Relaxed structures from a DFT study of these cases:
- a 2-atom Ni cluster on bare α-Al2O3(0001)
- a single Ni adatom on bare α-Al2O3(0001)
- a 3-atom Ni cluster on bare α-Al2O3(0001)
- a 4-atom Ni cluster on bare α-Al2O3(0001)
- a 5-atom Ni cluster on bare α-Al2O3(0001)
- a 6-atom Ni cluster on bare α-Al2O3(0001)

They can include metastable forms and reference structures, such as a clean host or a free molecule. Learned potentials proposed many of the starting structures, and made any amorphous part.

A slab (Al56Ni4O84, net moment 2 μB), relaxed in rev-vdW-DF2 with the first 35 atoms held:
144
Lattice="12.5758 0 0 -6.2879 10.891 0 0 0 25.3" pbc="T T F"
Al 0.001 0 2
Al 8.085 1.556 2
Al 3.594 3.112 2
Al -0.897 4.668 2
Al 7.187 6.224 2
Al 2.696 7.78 2
Al -1.796 9.336 2
O 11.002 0.59 2.137
O 1.299 1.069 2.137
O 3.871 1.453 2.137
O 6.511 2.146 2.137
O 9.383 2.625 2.137
O -0.621 3.009 2.137
O 2.019 3.702 2.137
O 4.892 4.181 2.137
O 7.464 4.565 2.137
O -2.472 5.258 2.137
O 0.401 5.737 2.137
O 2.972 6.121 2.137
O 5.612 6.814 2.137
O -4.091 7.293 2.137
O -1.519 7.677 2.137
O 1.121 8.369 2.137
O 3.994 8.848 2.137
O 6.565 9.233 2.137
O -3.37 9.925 2.137
O -0.498 10.404 2.137
O 2.074 10.789 2.137
Al 5.39 1.038 3.002
Al 0.899 2.593 3.002
Al 8.984 4.149 3.002
Al 4.492 5.705 3.002
Al 0.001 7.261 3.002
Al -4.49 8.817 3.002
Al 3.594 10.373 3.002
Al 2.693 0.521 3.295
Al 10.777 2.075 3.304
Al 6.291 3.63 3.307
Al 1.799 5.187 3.306
Al -2.697 6.739 3.298
Al 5.392 8.296 3.306
Al 0.902 9.857 3.302
O 4.278 0.07 4.279
O 6.796 0.559 4.299
O 9.594 0.933 4.304
O -0.222 1.622 4.297
O 2.294 2.124 4.294
O 5.109 2.497 4.295
O 7.873 3.178 4.298
O 10.387 3.67 4.301
O 0.612 4.052 4.308
O 3.373 4.734 4.311
O 5.894 5.227 4.311
O 8.7 5.599 4.301
O -1.112 6.286 4.303
O 1.405 6.785 4.313
O 4.209 7.158 4.309
O 6.969 7.838 4.307
O -3.088 8.327 4.28
O -0.279 8.705 4.288
O 2.473 9.392 4.313
O 4.986 9.89 4.298
O -4.785 10.271 4.291
Al -1.794 9.336 5.13
Al 8.086 1.564 5.208
Al 3.599 3.115 5.198
Al -0.906 4.669 5.205
Al 7.195 6.214 5.217
Al 2.705 7.777 5.212
Al 6.276 10.887 5.187
Al 5.41 1.046 5.636
Al 0.891 2.609 5.605
Al 8.978 4.147 5.622
Al 4.504 5.707 5.631
Al 0.004 7.256 5.613
Al -4.51 8.797 5.628
Al 3.587 10.373 5.624
O -3.184 9.813 6.418
O 8.366 0.102 6.526
O 11.174 0.48 6.517
O 1.111 0.981 6.488
O 3.857 1.683 6.453
O 6.703 2.048 6.498
O 9.203 2.531 6.522
O -0.612 3.215 6.522
O 4.71 4.085 6.533
O 7.479 4.771 6.537
O -2.297 5.147 6.519
O 0.224 5.643 6.527
O 2.983 6.328 6.528
O 5.794 6.713 6.538
O 8.313 7.185 6.507
O -1.511 7.875 6.511
O 3.805 8.757 6.538
O 6.563 9.455 6.505
O -0.67 10.276 6.466
O 2.182 3.568 6.559
O 1.257 8.259 6.571
Al 2.699 0.508 7.317
Al 10.769 2.068 7.52
Al 6.288 3.611 7.55
Al 1.81 5.178 7.534
Al -2.705 6.747 7.516
Al 0.879 9.897 7.535
Al 5.428 8.304 7.555
Al -1.82 9.354 7.667
Al 8.049 1.553 7.822
Al 3.633 3.074 7.827
Al -0.899 4.67 7.806
Al 7.2 6.257 7.834
Al 2.705 7.787 7.82
Al -6.276 10.874 7.796
O 4.126 0.063 8.461
O -4.702 10.446 8.608
O 6.913 0.454 8.671
O 9.594 1.142 8.686
O -0.389 1.508 8.675
O 2.476 1.949 8.734
O 5.133 2.636 8.685
O 7.687 3.08 8.707
O -2.008 3.555 8.69
O 0.621 4.265 8.701
O 3.2 4.608 8.7
O 6.082 5.12 8.702
O 8.723 5.829 8.706
O -1.304 6.204 8.678
O 1.592 6.669 8.704
O 4.228 7.367 8.702
O 6.845 7.797 8.699
O -2.92 8.284 8.663
O 2.265 9.303 8.707
O 5.178 9.791 8.705
Al 0.893 2.602 8.829
Al 8.987 4.156 8.839
Al 0.01 7.266 8.793
O -0.383 8.942 8.773
Al 3.584 10.37 8.847
Al 4.496 5.697 8.859
Al 5.39 1.016 9.317
Al -4.477 8.825 9.342
Ni 2.879 0.254 10.049
Ni -1.959 9.207 10.3
Ni 4.621 0.234 11.497
Ni -3.775 9.538 11.585

A slab (Al56Ni4O84, net moment 2 μB), relaxed in PBEsol with the first 35 atoms held:
144
Lattice="12.5758 0 0 -6.2879 10.891 0 0 0 25.3" pbc="T T F"
Al 0.001 0 2
Al 8.085 1.556 2
Al 3.594 3.112 2
Al -0.897 4.668 2
Al 7.187 6.224 2
Al 2.696 7.78 2
Al -1.796 9.336 2
O 11.002 0.59 2.137
O 1.299 1.069 2.137
O 3.871 1.453 2.137
O 6.511 2.146 2.137
O 9.383 2.625 2.137
O -0.621 3.009 2.137
O 2.019 3.702 2.137
O 4.892 4.181 2.137
O 7.464 4.565 2.137
O -2.472 5.258 2.137
O 0.401 5.737 2.137
O 2.972 6.121 2.137
O 5.612 6.814 2.137
O -4.091 7.293 2.137
O -1.519 7.677 2.137
O 1.121 8.369 2.137
O 3.994 8.848 2.137
O 6.565 9.233 2.137
O -3.37 9.925 2.137
O -0.498 10.404 2.137
O 2.074 10.789 2.137
Al 5.39 1.038 3.002
Al 0.899 2.593 3.002
Al 8.984 4.149 3.002
Al 4.492 5.705 3.002
Al 0.001 7.261 3.002
Al -4.49 8.817 3.002
Al 3.594 10.373 3.002
Al 2.696 0.518 3.297
Al 10.782 2.076 3.292
Al 6.287 3.632 3.292
Al 1.797 5.187 3.294
Al -2.695 6.742 3.297
Al 5.391 8.299 3.298
Al 0.899 9.852 3.292
O 4.273 0.061 4.294
O 6.785 0.556 4.279
O 9.601 0.931 4.279
O -0.212 1.621 4.29
O 2.296 2.116 4.287
O 5.103 2.491 4.29
O 7.869 3.182 4.279
O 10.386 3.672 4.29
O 0.613 4.049 4.291
O 3.375 4.73 4.291
O 5.889 5.229 4.29
O 8.697 5.606 4.294
O -1.111 6.29 4.287
O 1.404 6.781 4.291
O 4.207 7.154 4.287
O 6.97 7.844 4.301
O -3.09 8.338 4.301
O -0.285 8.709 4.29
O 2.479 9.397 4.29
O 4.999 9.893 4.294
O -4.776 10.269 4.301
Al 8.085 1.556 5.133
Al 0.001 0.005 5.196
Al 3.589 3.107 5.185
Al -0.899 4.674 5.185
Al 7.183 6.222 5.196
Al 2.702 7.778 5.185
Al -1.792 9.333 5.196
Al 5.38 1.034 5.617
Al 0.905 2.593 5.59
Al 8.986 4.16 5.617
Al 4.49 5.71 5.59
Al -0.003 7.256 5.59
Al -4.49 8.817 5.607
Al 3.602 10.365 5.617
O 8.357 0.109 6.463
O 11.186 0.489 6.481
O 1.113 0.988 6.518
O 3.866 1.67 6.483
O 6.696 2.045 6.463
O 9.203 2.515 6.463
O -0.603 3.219 6.491
O 2.185 3.587 6.503
O 4.701 4.091 6.491
O 7.46 4.776 6.481
O -2.282 5.153 6.483
O 0.218 5.65 6.503
O 2.989 6.322 6.503
O 5.775 6.693 6.518
O 8.302 7.197 6.518
O -1.496 7.878 6.518
O 1.294 8.249 6.491
O 3.808 8.736 6.483
O 6.574 9.439 6.518
O -3.196 9.815 6.518
O -0.678 10.296 6.481
Al 10.795 2.091 7.442
Al 6.268 3.635 7.442
Al 0.906 9.833 7.442
Al 2.71 0.526 7.52
Al 1.797 5.186 7.504
Al -2.695 6.727 7.52
Al 5.377 8.307 7.52
Al 8.085 1.556 7.668
Al 12.55 -0.001 7.8
Al 3.599 3.096 7.781
Al -0.914 4.671 7.781
Al 7.201 6.201 7.8
Al 2.707 7.792 7.781
Al -1.784 9.359 7.8
O 6.956 0.439 8.595
O 9.618 1.137 8.595
O 5.135 2.688 8.629
O 7.682 3.093 8.594
O -2.035 3.545 8.629
O 2.292 9.326 8.629
O 4.124 -0.001 8.67
O -0.429 1.532 8.667
O 2.487 2 8.677
Al 0.898 2.592 8.715
O 0.613 4.261 8.651
O 3.191 4.624 8.651
O 6.075 5.086 8.667
Al 4.493 5.705 8.714
O 8.718 5.765 8.67
O -1.307 6.183 8.677
O 1.588 6.674 8.651
Al 0 7.262 8.714
O 4.212 7.377 8.677
O 6.779 7.736 8.666
O -2.901 8.226 8.666
Al -4.491 8.817 8.732
O -0.255 8.942 8.667
O 5.126 9.795 8.67
O -4.773 10.489 8.665
Al 5.391 1.068 9.129
Al 9.01 4.133 9.129
Al 3.567 10.358 9.128
Ni 7.358 0.446 10.483
Ni 9.41 1.484 10.483
Ni 7.484 2.742 10.482
Ni 8.083 1.558 12.298

A slab (Al56Ni4O84, net moment 2 μB), relaxed in rev-vdW-DF2 with the first 35 atoms held:
144
Lattice="12.5758 0 0 -6.2879 10.891 0 0 0 25.3" pbc="T T F"
Al 0.001 0 2
Al 8.085 1.556 2
Al 3.594 3.112 2
Al -0.897 4.668 2
Al 7.187 6.224 2
Al 2.696 7.78 2
Al -1.796 9.336 2
O 11.002 0.59 2.137
O 1.299 1.069 2.137
O 3.871 1.453 2.137
O 6.511 2.146 2.137
O 9.383 2.625 2.137
O -0.621 3.009 2.137
O 2.019 3.702 2.137
O 4.892 4.181 2.137
O 7.464 4.565 2.137
O -2.472 5.258 2.137
O 0.401 5.737 2.137
O 2.972 6.121 2.137
O 5.612 6.814 2.137
O -4.091 7.293 2.137
O -1.519 7.677 2.137
O 1.121 8.369 2.137
O 3.994 8.848 2.137
O 6.565 9.233 2.137
O -3.37 9.925 2.137
O -0.498 10.404 2.137
O 2.074 10.789 2.137
Al 5.39 1.038 3.002
Al 0.899 2.593 3.002
Al 8.984 4.149 3.002
Al 4.492 5.705 3.002
Al 0.001 7.261 3.002
Al -4.49 8.817 3.002
Al 3.594 10.373 3.002
Al 2.696 0.518 3.305
Al 10.782 2.076 3.3
Al 6.287 3.632 3.3
Al 1.797 5.186 3.302
Al -2.695 6.742 3.305
Al 5.391 8.299 3.305
Al 0.899 9.852 3.3
O 4.272 0.061 4.304
O 6.788 0.556 4.288
O 9.601 0.933 4.288
O -0.214 1.62 4.3
O 2.297 2.114 4.298
O 5.103 2.492 4.299
O 7.867 3.18 4.288
O 10.386 3.671 4.299
O 0.613 4.049 4.3
O 3.375 4.73 4.301
O 5.891 5.228 4.3
O 8.697 5.606 4.304
O -1.113 6.29 4.298
O 1.404 6.781 4.301
O 4.208 7.155 4.298
O 6.969 7.843 4.31
O -3.09 8.337 4.31
O -0.285 8.711 4.3
O 2.478 9.397 4.299
O 4.998 9.892 4.304
O -4.775 10.27 4.31
Al 8.085 1.556 5.145
Al 0.001 0.004 5.207
Al 3.59 3.108 5.196
Al -0.898 4.673 5.197
Al 7.184 6.222 5.207
Al 2.701 7.778 5.196
Al -1.793 9.333 5.207
Al 5.38 1.035 5.633
Al 0.905 2.592 5.611
Al 8.987 4.16 5.633
Al 4.49 5.71 5.611
Al -0.003 7.257 5.611
Al -4.49 8.817 5.626
Al 3.602 10.365 5.633
O 8.358 0.108 6.485
O 11.183 0.49 6.503
O 1.114 0.982 6.534
O 3.865 1.668 6.503
O 6.695 2.044 6.485
O 9.203 2.516 6.485
O -0.608 3.219 6.508
O 2.189 3.591 6.519
O 4.704 4.088 6.508
O 7.46 4.772 6.503
O -2.284 5.155 6.504
O 0.22 5.645 6.519
O 2.983 6.323 6.519
O 5.78 6.697 6.534
O 8.305 7.193 6.533
O -1.502 7.88 6.534
O 1.296 8.253 6.508
O 3.811 8.737 6.504
O 6.569 9.439 6.533
O -3.194 9.819 6.533
O -0.674 10.297 6.503
Al 2.707 0.524 7.535
Al 10.794 2.092 7.463
Al 6.267 3.634 7.462
Al 1.797 5.186 7.519
Al -2.694 6.73 7.535
Al 5.38 8.305 7.535
Al 0.907 9.833 7.463
Al 8.085 1.556 7.689
Al 3.598 3.098 7.802
Al -0.912 4.671 7.802
Al 7.202 6.204 7.82
Al 2.706 7.79 7.802
Al -1.786 9.358 7.821
Al 6.264 10.889 7.82
O 6.953 0.446 8.625
O 9.613 1.131 8.626
O 7.69 3.092 8.625
O -0.423 1.53 8.698
O 2.482 2.003 8.703
O 5.132 2.684 8.657
O -2.037 3.55 8.658
O 0.614 4.258 8.681
O 3.193 4.626 8.681
O 6.074 5.091 8.698
O 8.718 5.767 8.694
O -1.302 6.185 8.703
O 1.585 6.675 8.681
O 4.212 7.371 8.703
O 6.784 7.738 8.695
O -2.905 8.229 8.696
O -0.259 8.938 8.698
O 2.297 9.325 8.658
O 5.128 9.794 8.694
O -4.774 10.484 8.696
O -2.166 10.889 8.694
Al 0.897 2.593 8.822
Al 4.494 5.703 8.822
Al 0.002 7.263 8.822
Al -4.491 8.817 8.84
Al 5.384 1.067 9.169
Al 9.012 4.141 9.168
Al 3.573 10.352 9.167
Ni 7.345 0.434 10.535
Ni 9.426 1.48 10.535
Ni 7.48 2.759 10.534
Ni 8.083 1.559 12.374

A slab (Al56Ni5O84, net moment 4 μB), relaxed in r2SCAN+rVV10 with the first 35 atoms held:
145
Lattice="12.5758 0 0 -6.2879 10.891 0 0 0 25.3" pbc="T T F"
Al 0.001 0 2
Al 8.085 1.556 2
Al 3.594 3.112 2
Al -0.897 4.668 2
Al 7.187 6.224 2
Al 2.696 7.78 2
Al -1.796 9.336 2
O 11.002 0.59 2.137
O 1.299 1.069 2.137
O 3.871 1.453 2.137
O 6.511 2.146 2.137
O 9.383 2.625 2.137
O -0.621 3.009 2.137
O 2.019 3.702 2.137
O 4.892 4.181 2.137
O 7.464 4.565 2.137
O -2.472 5.258 2.137
O 0.401 5.737 2.137
O 2.972 6.121 2.137
O 5.612 6.814 2.137
O -4.091 7.293 2.137
O -1.519 7.677 2.137
O 1.121 8.369 2.137
O 3.994 8.848 2.137
O 6.565 9.233 2.137
O -3.37 9.925 2.137
O -0.498 10.404 2.137
O 2.074 10.789 2.137
Al 5.39 1.038 3.002
Al 0.899 2.593 3.002
Al 8.984 4.149 3.002
Al 4.492 5.705 3.002
Al 0.001 7.261 3.002
Al -4.49 8.817 3.002
Al 3.594 10.373 3.002
Al 2.694 0.514 3.281
Al 10.782 2.074 3.287
Al 6.293 3.623 3.276
Al 1.788 5.188 3.277
Al -2.69 6.743 3.283
Al 5.393 8.306 3.284
Al 0.897 9.859 3.286
O 4.275 0.062 4.274
O 6.791 0.565 4.276
O 9.594 0.939 4.29
O -0.219 1.616 4.286
O 2.287 2.107 4.257
O 5.101 2.51 4.275
O 7.876 3.183 4.279
O 10.384 3.673 4.28
O 0.612 4.048 4.276
O 3.386 4.73 4.266
O 5.899 5.242 4.288
O 8.706 5.599 4.281
O -1.106 6.283 4.28
O 1.421 6.785 4.299
O 4.201 7.16 4.291
O 6.954 7.823 4.306
O -3.096 8.331 4.283
O -0.283 8.703 4.278
O 2.477 9.408 4.284
O 4.992 9.897 4.286
O -4.787 10.254 4.278
Al 3.564 3.086 5.129
Al 8.083 1.562 5.185
Al -0.896 4.663 5.176
Al 7.224 6.208 5.188
Al 2.695 7.818 5.198
Al -1.796 9.333 5.178
Al -6.286 10.888 5.191
Al 4.488 5.708 5.481
Al 5.395 1.025 5.615
Al 0.881 2.578 5.614
Al 9.004 4.139 5.589
Al 0 7.27 5.586
Al -4.502 8.816 5.597
Al 3.592 10.396 5.604
O 3.864 1.691 6.419
O 6.705 2.053 6.43
O 2.208 3.592 6.421
O -0.68 10.28 6.442
O 8.363 0.117 6.491
O 11.182 0.493 6.496
O 1.124 0.954 6.463
O 9.198 2.546 6.508
O -0.622 3.236 6.47
O 4.71 4.169 6.504
O 7.476 4.78 6.475
O -2.298 5.147 6.487
O 0.222 5.642 6.47
O 3.045 6.291 6.524
O 8.267 7.183 6.488
O -1.509 7.873 6.48
O 1.306 8.239 6.504
O 3.798 8.772 6.482
O 6.564 9.433 6.496
O -3.199 9.806 6.465
O 5.691 6.636 6.599
Al 6.316 3.6 7.394
Al 1.766 5.159 7.404
Al 2.72 0.507 7.462
Al 10.801 2.083 7.508
Al -2.684 6.743 7.482
Al 5.377 8.355 7.54
Al 0.864 9.903 7.513
Al 3.579 3.079 7.683
Al 0.024 0.053 7.785
Al 8.046 1.545 7.788
Al -0.879 4.645 7.769
Al 7.197 6.213 7.821
Al 2.679 7.822 7.811
Al -1.787 9.369 7.763
Al 4.506 5.761 8.097
O 5.131 2.655 8.496
O 3.206 4.66 8.533
O 4.128 0.016 8.558
O 6.879 0.485 8.608
O 9.592 1.164 8.646
O -0.354 1.578 8.637
O 2.461 2.004 8.586
O 7.661 3.1 8.641
O 0.666 4.218 8.608
O 6.02 5.065 8.641
O 8.716 5.794 8.646
O -1.286 6.177 8.624
O 1.572 6.646 8.638
O 4.207 7.378 8.606
O 6.797 7.756 8.643
O -2.912 8.23 8.613
O -0.279 8.918 8.631
O -4.75 10.483 8.632
O -2 3.563 8.654
O 2.282 9.343 8.654
O 5.171 9.832 8.653
Al 8.998 4.134 8.783
Al -0.004 7.263 8.772
Al -4.48 8.828 8.808
Al 3.589 10.403 8.829
Al 0.914 2.589 9.248
Al 5.35 1.036 9.299
Ni 5.532 3.61 10.188
Ni 2.242 4.512 10.252
Ni 2.999 2.317 10.493
Ni 5.002 1.84 11.528
Ni 3.903 3.979 11.738

A slab (Al56Ni5O84, net moment 6 μB), relaxed in r2SCAN+rVV10 with the first 35 atoms held:
145
Lattice="12.5758 0 0 -6.2879 10.891 0 0 0 25.3" pbc="T T F"
Al 0.001 0 2
Al 8.085 1.556 2
Al 3.594 3.112 2
Al -0.897 4.668 2
Al 7.187 6.224 2
Al 2.696 7.78 2
Al -1.796 9.336 2
O 11.002 0.59 2.137
O 1.299 1.069 2.137
O 3.871 1.453 2.137
O 6.511 2.146 2.137
O 9.383 2.625 2.137
O -0.621 3.009 2.137
O 2.019 3.702 2.137
O 4.892 4.181 2.137
O 7.464 4.565 2.137
O -2.472 5.258 2.137
O 0.401 5.737 2.137
O 2.972 6.121 2.137
O 5.612 6.814 2.137
O -4.091 7.293 2.137
O -1.519 7.677 2.137
O 1.121 8.369 2.137
O 3.994 8.848 2.137
O 6.565 9.233 2.137
O -3.37 9.925 2.137
O -0.498 10.404 2.137
O 2.074 10.789 2.137
Al 5.39 1.038 3.002
Al 0.899 2.593 3.002
Al 8.984 4.149 3.002
Al 4.492 5.705 3.002
Al 0.001 7.261 3.002
Al -4.49 8.817 3.002
Al 3.594 10.373 3.002
Al 2.691 0.518 3.288
Al 10.782 2.074 3.287
Al 6.292 3.632 3.276
Al 1.798 5.19 3.287
Al -2.692 6.743 3.278
Al 5.388 8.3 3.282
Al 0.901 9.85 3.284
O 4.275 0.065 4.29
O 6.791 0.56 4.279
O 9.601 0.928 4.275
O -0.204 1.619 4.294
O 2.319 2.111 4.313
O 5.091 2.479 4.286
O 7.868 3.158 4.278
O 10.391 3.665 4.283
O 0.62 4.045 4.3
O 3.37 4.736 4.276
O 5.886 5.224 4.257
O 8.705 5.597 4.255
O -1.103 6.288 4.283
O 1.395 6.79 4.281
O 4.199 7.16 4.279
O 6.97 7.851 4.259
O -3.087 8.343 4.276
O -0.293 8.724 4.293
O 2.477 9.396 4.281
O 4.993 9.899 4.283
O -4.778 10.274 4.289
Al 7.186 6.226 5.106
Al 8.107 1.539 5.175
Al 3.594 3.144 5.183
Al -0.89 4.667 5.187
Al 2.691 7.781 5.184
Al -1.814 9.334 5.187
Al 6.283 10.888 5.192
Al 5.392 1.024 5.526
Al 0.904 2.586 5.612
Al 9 4.13 5.595
Al 4.477 5.726 5.609
Al 0.014 7.262 5.58
Al -4.505 8.83 5.607
Al 3.599 10.37 5.593
O 4.699 4.066 6.426
O 7.464 4.78 6.386
O -2.271 5.147 6.434
O 5.807 6.715 6.424
O 8.3 7.184 6.411
O 8.377 0.103 6.471
O 11.173 0.477 6.498
O 1.129 0.965 6.511
O 6.653 2.021 6.474
O 9.183 2.508 6.47
O -0.611 3.217 6.503
O 2.216 3.576 6.506
O 0.207 5.668 6.531
O 2.958 6.338 6.457
O -1.51 7.884 6.478
O 1.284 8.258 6.492
O 3.805 8.751 6.477
O 6.556 9.438 6.475
O -3.189 9.797 6.483
O -0.689 10.346 6.515
O 3.988 1.614 6.621
Al 6.297 3.659 7.301
Al -2.708 6.725 7.327
Al 10.759 2.089 7.514
Al 1.83 5.197 7.522
Al 5.374 8.276 7.456
Al 0.909 9.85 7.501
Al 2.672 0.479 7.553
Al 7.186 6.216 7.634
Al 8.097 1.567 7.771
Al 3.609 3.171 7.823
Al -0.938 4.652 7.794
Al 2.722 7.751 7.776
Al -1.837 9.315 7.793
Al 6.288 10.866 7.781
Al 5.34 1.038 8.295
O 6.036 5.104 8.479
O 8.73 5.758 8.466
O 6.934 0.469 8.572
O -0.402 1.519 8.641
O 7.693 3.143 8.563
O 10.48 3.58 8.634
O 0.612 4.255 8.643
O 3.261 4.702 8.643
O 1.583 6.67 8.649
O 4.247 7.314 8.589
O 6.804 7.712 8.594
O -2.984 8.18 8.623
O -0.297 8.898 8.615
O 2.301 9.291 8.629
O 5.166 9.754 8.642
O -2.214 10.832 8.649
O 9.595 1.133 8.652
O 2.48 2.02 8.652
O 5.179 2.734 8.655
O -1.359 6.205 8.67
Al -0.001 7.241 8.696
O -4.784 10.419 8.66
Al 0.895 2.593 8.796
Al 3.595 10.362 8.788
Al -4.524 8.807 9.192
Al 8.961 4.167 9.264
Al 4.544 5.736 9.253
Ni 6.404 3.882 10.014
Ni -3.332 6.726 10.098
Ni 6.83 7.075 10.525
Ni 7.86 5.195 11.244
Ni 5.489 5.455 11.495

A slab (Al56Ni5O84, net moment 6 μB), relaxed in r2SCAN+rVV10 with the first 35 atoms held:
145
Lattice="12.5758 0 0 -6.2879 10.891 0 0 0 25.3" pbc="T T F"
Al 0.001 0 2
Al 8.085 1.556 2
Al 3.594 3.112 2
Al -0.897 4.668 2
Al 7.187 6.224 2
Al 2.696 7.78 2
Al -1.796 9.336 2
O 11.002 0.59 2.137
O 1.299 1.069 2.137
O 3.871 1.453 2.137
O 6.511 2.146 2.137
O 9.383 2.625 2.137
O -0.621 3.009 2.137
O 2.019 3.702 2.137
O 4.892 4.181 2.137
O 7.464 4.565 2.137
O -2.472 5.258 2.137
O 0.401 5.737 2.137
O 2.972 6.121 2.137
O 5.612 6.814 2.137
O -4.091 7.293 2.137
O -1.519 7.677 2.137
O 1.121 8.369 2.137
O 3.994 8.848 2.137
O 6.565 9.233 2.137
O -3.37 9.925 2.137
O -0.498 10.404 2.137
O 2.074 10.789 2.137
Al 5.39 1.038 3.002
Al 0.899 2.593 3.002
Al 8.984 4.149 3.002
Al 4.492 5.705 3.002
Al 0.001 7.261 3.002
Al -4.49 8.817 3.002
Al 3.594 10.373 3.002
Al 2.693 0.523 3.288
Al 10.778 2.07 3.283
Al 6.291 3.63 3.29
Al 1.801 5.179 3.277
Al -2.703 6.743 3.28
Al 5.395 8.299 3.285
Al 0.901 9.862 3.285
O 4.272 0.074 4.285
O 6.788 0.563 4.285
O 9.585 0.919 4.277
O -0.216 1.617 4.275
O 2.3 2.122 4.277
O 5.101 2.497 4.293
O 7.865 3.173 4.285
O 10.373 3.663 4.259
O 0.61 4.065 4.276
O 3.384 4.737 4.279
O 5.893 5.228 4.283
O 8.697 5.604 4.277
O -1.106 6.287 4.267
O 1.407 6.797 4.287
O 4.215 7.155 4.279
O 6.98 7.838 4.281
O -3.069 8.34 4.3
O -0.291 8.716 4.291
O 2.462 9.38 4.303
O 4.989 9.886 4.281
O -4.774 10.258 4.278
Al -0.926 4.644 5.134
Al 8.085 1.553 5.189
Al 3.591 3.118 5.187
Al 7.191 6.218 5.181
Al 2.732 7.764 5.181
Al -1.797 9.375 5.198
Al 6.288 10.887 5.176
Al -0.005 7.266 5.485
Al 5.387 1.061 5.606
Al 0.902 2.579 5.614
Al 8.967 4.135 5.619
Al 4.516 5.697 5.588
Al -4.489 8.822 5.59
Al 3.582 10.372 5.596
O 1.118 0.944 6.442
O -0.621 3.247 6.423
O 2.212 3.609 6.435
O -2.28 5.149 6.426
O 8.359 0.098 6.493
O 11.174 0.469 6.461
O 3.869 1.675 6.495
O 6.685 2.05 6.497
O 9.206 2.506 6.457
O 4.7 4.109 6.523
O 7.462 4.789 6.472
O 0.217 5.721 6.501
O 2.988 6.332 6.466
O 5.789 6.702 6.488
O 8.31 7.195 6.476
O -1.444 7.842 6.535
O 3.78 8.737 6.482
O 6.577 9.428 6.479
O -3.184 9.795 6.504
O -0.694 10.327 6.481
O 1.205 8.198 6.588
Al 1.816 5.162 7.373
Al -2.724 6.709 7.424
Al 2.659 0.566 7.515
Al 10.799 2.063 7.455
Al 6.31 3.637 7.514
Al 5.407 8.296 7.481
Al 0.887 9.911 7.536
Al -0.911 4.629 7.695
Al 0.008 0.031 7.76
Al 8.107 1.608 7.784
Al 3.548 3.101 7.795
Al 7.215 6.194 7.777
Al 2.715 7.778 7.804
Al -1.812 9.375 7.811
Al 0.016 7.317 8.113
O 0.645 4.223 8.518
O -1.275 6.21 8.55
O 9.62 1.145 8.631
O -0.372 1.568 8.554
O 2.381 2.041 8.615
O 7.726 3.129 8.636
O -2.039 3.552 8.569
O 8.756 5.761 8.618
O 1.546 6.63 8.61
O 4.227 7.35 8.638
O 6.802 7.73 8.626
O -2.917 8.203 8.642
O -0.281 8.937 8.608
O 2.308 9.313 8.637
O 5.173 9.784 8.611
O -4.772 10.471 8.632
O 4.079 0.008 8.654
O 6.966 0.496 8.651
O 5.093 2.72 8.653
O 3.157 4.661 8.664
O 6.085 5.117 8.657
Al 5.386 1.068 8.834
Al 4.509 5.691 8.771
Al -4.493 8.816 8.779
Al 3.606 10.383 8.814
Al 0.842 2.59 9.289
Al 8.996 4.13 9.266
Ni 1.309 5.172 10.153
Ni -2.145 5.967 10.286
Ni -1.539 3.751 10.543
Ni 0.599 3.402 11.519
Ni -0.364 5.51 11.647
